Relaxed structures: P42/nmc HfO2(001) on F-43m CdSe(110)

6 cells of HfO2(001) on 3 of CdSe(110), with [100] along [1-1-2]; the film is strained by +5.0% and −1.0% in the plane and −0.5% along its normal. The learned potential PET-MAD placed the film on the substrate, for up to three pairs of terminations. DFT then relaxed up to 6 Å on each side of the interface, with the rest of the substrate held and the rest of the film rigid, and the same atoms of each slab alone.

The interface (33 Cd, 42 Hf, 84 O and 33 Se atoms), relaxed in r2SCAN+rVV10:
192
Lattice="4.3211 6.1109 0 -8.6421 6.1109 0 0 0 56" pbc="T T F"
Se -2.155 1.693 7.453
Se -6.476 7.804 7.453
Se -2.155 7.804 7.453
Cd 0.005 0.479 8.185
Cd -4.316 6.59 8.185
Cd 0.005 6.59 8.185
Cd -2.156 3.071 9.678
Cd 2.165 3.071 9.678
Cd -2.156 9.182 9.678
Se -4.318 4.598 9.847
Se 0.003 4.598 9.847
Se -4.318 10.708 9.847
Se -2.156 1.574 11.915
Se -6.477 7.685 11.915
Se -2.156 7.685 11.915
Cd 0.005 0.041 12.004
Cd -4.316 6.152 12.004
Cd 0.005 6.152 12.004
Cd -2.16 3.055 14.11
Cd 2.16 3.055 14.11
Se -4.321 4.583 14.11
Se 0 4.583 14.11
Cd -2.16 9.166 14.11
Se -4.321 10.694 14.11
Cd 0 0 16.27
Se -2.161 1.528 16.27
Cd -4.321 6.111 16.27
Cd 0 6.111 16.27
Se -6.482 7.639 16.27
Se -2.161 7.639 16.27
Cd -2.16 3.055 18.431
Cd 2.16 3.055 18.431
Se -4.321 4.583 18.431
Se 0 4.583 18.431
Cd -2.16 9.166 18.431
Se -4.321 10.694 18.431
Cd 0 0 20.591
Se -2.16 1.528 20.591
Cd -4.321 6.111 20.591
Cd 0 6.111 20.591
Se -6.482 7.639 20.591
Se -2.161 7.639 20.591
Cd -2.16 3.055 22.752
Cd 2.16 3.055 22.752
Se -4.321 4.583 22.752
Se 0 4.583 22.752
Cd -2.16 9.166 22.752
Se -4.321 10.694 22.752
Cd -0.009 0.097 24.836
Cd -4.228 6.13 24.897
Cd -0.035 6.069 24.916
Se -6.425 7.628 24.888
Se 2.093 7.626 24.943
Se -2.099 7.707 24.941
Se -0.179 4.302 26.913
Se -4.251 10.691 26.923
Cd 2.188 3.165 26.974
Cd -1.964 9.421 26.965
Se -4.095 4.742 27.161
Cd -2.336 2.747 27.328
Cd -0.287 5.947 28.86
Cd -8.41 6.205 28.924
Cd -4.006 6.691 28.953
Se -6.386 7.762 29.088
Se 2.067 7.047 29.225
Se -1.809 8.056 29.182
O -0.428 5.803 31.112
O -2.789 3.164 31.223
O -8.195 6.587 31.18
O -3.766 6.889 31.218
O -5.874 9.816 31.196
O -1.7 10.255 31.261
Hf 0.814 7.515 31.845
Hf -7.01 8.308 31.851
Hf -2.658 8.53 31.982
Hf -1.427 4.38 32.072
Hf -4.946 11.33 32.102
Hf -4.86 5.418 32.175
O -0.047 3.023 32.659
O 2.033 6.166 32.77
O -0.905 8.058 32.837
O -5.944 6.961 32.934
O -3.711 9.961 33.026
O -3.088 4.979 33.124
O -2.877 2.215 33.754
O 2.216 3.173 33.754
O -0.701 5.218 33.847
O -3.399 7.494 33.824
O -0.008 0.069 33.869
O -5.562 4.446 33.914
Hf 0.562 3.866 34.715
Hf 2.638 6.965 34.732
Hf -5.189 7.979 34.723
Hf -0.178 9.023 34.749
Hf -2.371 5.955 34.817
Hf -3.057 11.009 34.806
O -0.551 2.396 35.6
O 1.613 5.434 35.625
O -3.415 4.402 35.749
O -6.292 6.501 35.693
O -1.219 7.512 35.685
O -4.168 9.524 35.726
O 1.927 2.909 36.294
O -0.925 4.931 36.33
O 4.126 5.941 36.336
O -3.777 6.932 36.291
O 1.28 7.95 36.289
O -1.671 10.016 36.318
Hf 0.884 1.354 37.263
Hf -1.996 3.392 37.263
Hf 3.045 4.41 37.263
Hf -4.877 5.428 37.263
Hf 0.164 6.447 37.263
Hf -2.716 8.484 37.263
O -0.555 2.375 38.316
O -3.435 4.412 38.316
O 1.606 5.43 38.316
O -6.316 6.449 38.316
O -1.275 7.468 38.316
O -4.155 9.505 38.316
O 1.967 2.885 38.818
O -0.914 4.922 38.818
O 4.127 5.94 38.818
O -3.795 6.959 38.818
O 1.247 7.977 38.818
O -1.634 10.014 38.818
Hf 0.524 3.9 39.871
Hf -2.357 5.937 39.871
Hf 2.684 6.956 39.871
Hf -5.238 7.974 39.871
Hf -0.196 8.993 39.871
Hf -3.077 11.03 39.871
O -0.553 2.372 40.856
O -3.434 4.409 40.856
O 1.607 5.427 40.856
O -6.315 6.446 40.856
O -1.274 7.464 40.856
O -4.154 9.501 40.856
O 1.966 2.882 41.402
O -0.915 4.919 41.402
O 4.127 5.937 41.402
O -3.795 6.956 41.402
O 1.246 7.974 41.402
O -1.635 10.011 41.402
Hf 0.884 1.354 42.387
Hf -1.996 3.392 42.387
Hf 3.045 4.41 42.387
Hf -4.877 5.428 42.387
Hf 0.164 6.447 42.387
Hf -2.716 8.484 42.387
O -0.281 2.762 43.351
O -3.161 4.799 43.351
O 1.88 5.817 43.351
O -6.042 6.836 43.351
O -1.001 7.854 43.351
O -3.882 9.891 43.351
O 0.064 0.193 44.085
O -2.817 2.23 44.085
O 2.224 3.249 44.085
O -5.697 4.267 44.085
O -0.656 5.286 44.085
O -3.537 7.323 44.085
Hf 0.529 3.905 45.046
Hf -2.352 5.942 45.046
Hf 2.689 6.96 45.046
Hf -5.233 7.979 45.046
Hf -0.191 8.997 45.046
Hf -3.072 11.034 45.046
O -0.525 2.402 45.934
O -3.405 4.439 45.934
O 1.636 5.458 45.934
O -6.286 6.476 45.934
O -1.245 7.495 45.934
O -4.126 9.532 45.934
O 1.97 2.901 46.712
O -0.911 4.939 46.712
O 4.13 5.957 46.712
O -3.792 6.976 46.712
O 1.25 7.994 46.712
O -1.631 10.031 46.712
Hf 0.869 1.387 47.562
Hf -2.012 3.424 47.562
Hf 3.029 4.442 47.562
Hf -4.893 5.461 47.562
Hf 0.149 6.479 47.562
Hf -2.732 8.516 47.562
O -0.568 2.398 48.528
O -3.449 4.435 48.528
O 1.593 5.454 48.528
O -6.329 6.472 48.528
O -1.288 7.491 48.528
O -4.169 9.528 48.528

The strained slab of P42/nmc HfO2(001) alone (42 Hf and 84 O atoms), relaxed in r2SCAN+rVV10:
126
Lattice="4.3211 6.1109 0 -8.6421 6.1109 0 0 0 30.72" pbc="T T F"
O -2.565 2.901 6.684
O -0.404 5.957 6.684
O -8.016 6.759 6.685
O -5.855 9.814 6.685
O -3.724 7.046 6.751
O -1.566 10.103 6.751
Hf -1.382 4.425 7.495
Hf 0.779 7.48 7.495
Hf -6.973 8.381 7.495
Hf -4.812 11.436 7.495
Hf -4.84 5.468 7.612
Hf -2.68 8.523 7.612
O -0.02 3.116 8.23
O 2.141 6.171 8.23
O -3.072 4.997 8.507
O -5.872 6.977 8.508
O -0.911 8.053 8.506
O -3.712 10.032 8.508
O 0.055 0.112 9.34
O -2.878 2.183 9.34
O 2.214 3.166 9.34
O -0.717 5.239 9.34
O -5.539 4.478 9.405
O -3.377 7.533 9.405
Hf 0.532 3.898 10.251
Hf -2.356 5.971 10.304
Hf 2.693 6.953 10.251
Hf -5.192 7.976 10.305
Hf -0.195 9.027 10.304
Hf -3.032 11.032 10.305
O -0.529 2.391 11.135
O 1.631 5.446 11.135
O -3.383 4.433 11.244
O -6.295 6.493 11.245
O -1.222 7.489 11.244
O -4.135 9.548 11.245
O 1.964 2.903 11.839
O -0.877 4.912 11.839
O 4.125 5.959 11.839
O -3.787 6.95 11.829
O 1.285 7.967 11.84
O -1.627 10.006 11.829
Hf 0.902 1.361 12.791
Hf -1.979 3.398 12.791
Hf 3.062 4.416 12.791
Hf -4.86 5.435 12.791
Hf 0.182 6.453 12.791
Hf -2.699 8.49 12.791
O -0.537 2.381 13.845
O -3.418 4.418 13.845
O 1.623 5.437 13.845
O -6.299 6.455 13.845
O -1.257 7.474 13.845
O -4.138 9.511 13.845
O 1.984 2.891 14.346
O -0.896 4.928 14.346
O 4.145 5.947 14.346
O -3.777 6.965 14.346
O 1.264 7.984 14.346
O -1.617 10.021 14.346
Hf 0.541 3.907 15.4
Hf -2.339 5.944 15.4
Hf 2.702 6.962 15.4
Hf -5.22 7.981 15.4
Hf -0.179 8.999 15.4
Hf -3.06 11.036 15.4
O -0.536 2.378 16.385
O -3.417 4.415 16.385
O 1.625 5.433 16.385
O -6.298 6.452 16.385
O -1.256 7.47 16.385
O -4.137 9.507 16.385
O 1.984 2.888 16.931
O -0.897 4.925 16.931
O 4.144 5.944 16.931
O -3.778 6.962 16.931
O 1.263 7.981 16.931
O -1.617 10.018 16.931
Hf 0.902 1.361 17.916
Hf -1.979 3.398 17.916
Hf 3.062 4.416 17.916
Hf -4.86 5.435 17.916
Hf 0.182 6.453 17.916
Hf -2.699 8.49 17.916
O -0.263 2.768 18.88
O -3.144 4.805 18.88
O 1.897 5.823 18.88
O -6.025 6.842 18.88
O -0.984 7.86 18.88
O -3.864 9.897 18.88
O 0.081 0.2 19.614
O -2.799 2.237 19.614
O 2.242 3.255 19.614
O -5.68 4.274 19.614
O -0.639 5.292 19.614
O -3.52 7.329 19.614
Hf 0.546 3.911 20.575
Hf -2.334 5.948 20.575
Hf 2.707 6.967 20.575
Hf -5.215 7.985 20.575
Hf -0.174 9.004 20.575
Hf -3.055 11.041 20.575
O -0.507 2.409 21.463
O -3.388 4.446 21.463
O 1.653 5.464 21.463
O -6.269 6.483 21.463
O -1.228 7.501 21.463
O -4.108 9.538 21.463
O 1.987 2.908 22.241
O -0.893 4.945 22.241
O 4.148 5.963 22.241
O -3.774 6.982 22.241
O 1.267 8 22.241
O -1.614 10.037 22.241
Hf 0.886 1.393 23.091
Hf -1.994 3.43 23.091
Hf 3.047 4.449 23.091
Hf -4.875 5.467 23.091
Hf 0.166 6.486 23.091
Hf -2.715 8.523 23.091
O -0.551 2.405 24.057
O -3.431 4.442 24.057
O 1.61 5.46 24.057
O -6.312 6.479 24.057
O -1.271 7.497 24.057
O -4.152 9.534 24.057
